Computed properties of Li2BaCrO4 (I-42m)

Li2BaCrO4 was derived from Li2SrCrO4 (I-42m; itself a constructed crystal) by replacing Sr by Ba.

We optimised the atoms and lattice with plane-wave HSE06 in our DFT code, keeping the symmetry. We then ran r2SCAN+SOC (VASP) on the result. For comparison we relaxed it with r2SCAN (our DFT code).

Computing times, on virtual CPUs of a shared AMD EPYC server
Method | k-points | One run
HSE06 (our DFT code) | 7×7×7 | 82 s on 6 CPUs
r2SCAN (our DFT code) | 7×7×7 | 76 s on 1 CPU
SCAN (VASP) | 7×7×7 | not given
r2SCAN+SOC (VASP) | 7×7×7 | not given
OFR2 (VASP) | 7×7×7 | not given
LC-ωPBE (our DFT code) | 3×3×3 | 64 s on 1 CPU
One run is the wall time to compute the 8-atom cell from scratch, at fixed geometry with those k-points, plus any analysis of its bands, orbitals and charges, which differs between methods. Semilocal runs correct the energies, forces and stresses of LC-ωPBE (our DFT code) for a coarse k-mesh, and a single run's time leaves them out.

Bulk Li2BaCrO4 was computed with parallel spins. At its relaxed geometry under PBEsol, the lower of two antiparallel starts ends within 15 meV per magnetic atom, so the true order is left open.

Property | HSE06 | r2SCAN | r2SCAN+SOC
Band gap (eV) | 3.48 | 1.65 | 1.63
Formation energy (eV/atom) | −2.254 | −2.408 | n/a
Spin moment per atom (μB) | 0.25 | 0.25 | 0.25
Volume per atom (Å³) | 12.95 | 12.99 | n/a
Bulk modulus (GPa) | 82 | 84 | n/a
Harmonic-mean electron mass (m_e) | n/a | 1.720 | n/a

LC-ωPBE typically makes a semiconductor's gap 4.5 eV too wide. The hybrid LC-ωPBE in our DFT code disagrees on the band gap, giving 9.14 eV. PBEsol+DMFT in the program w2dynamics has no result, as its self-consistent loop didn't settle.

At 0 K, PBEsol in our DFT code finds no imaginary vibration at the zone centre.

The crystal is tetragonal, I-42m (No. 121), with a = 5.386 Å, c = 7.142 Å. Its sites are Li 4d (0, 1/2, 1/4); O 8i (0.186, 0.186, 0.352); Cr 2b (0, 0, 1/2); Ba 2a (0, 0, 0). Ba has 8 O at 2.62 to 2.88 Å; Li has 4 O at 2.10 Å; Cr has 4 O at 1.77 Å.